Relaxed crystal structures

Mg2BiN (R-3m), relaxed in HSE06:
{"group": "R-3m", "cell": {"a": 3.297, "c": 22.301}, "sites": [["Mg", "6c", 0, 0, 0.2116], ["Bi", "3a", 0, 0, 0], ["N", "3b", 0, 0, 0.5]]}

Mg2BiN (Pnma), relaxed in HSE06:
{"group": "Pnma", "cell": {"a": 5.316, "b": 6.716, "c": 9.062}, "sites": [["Mg", "4a", 0, 0, 0], ["Mg", "4c", 0.4064, 0.25, 0.1824], ["N", "4c", 0.0486, 0.25, 0.1134], ["Bi", "4c", 0.0097, 0.25, 0.6586]]}
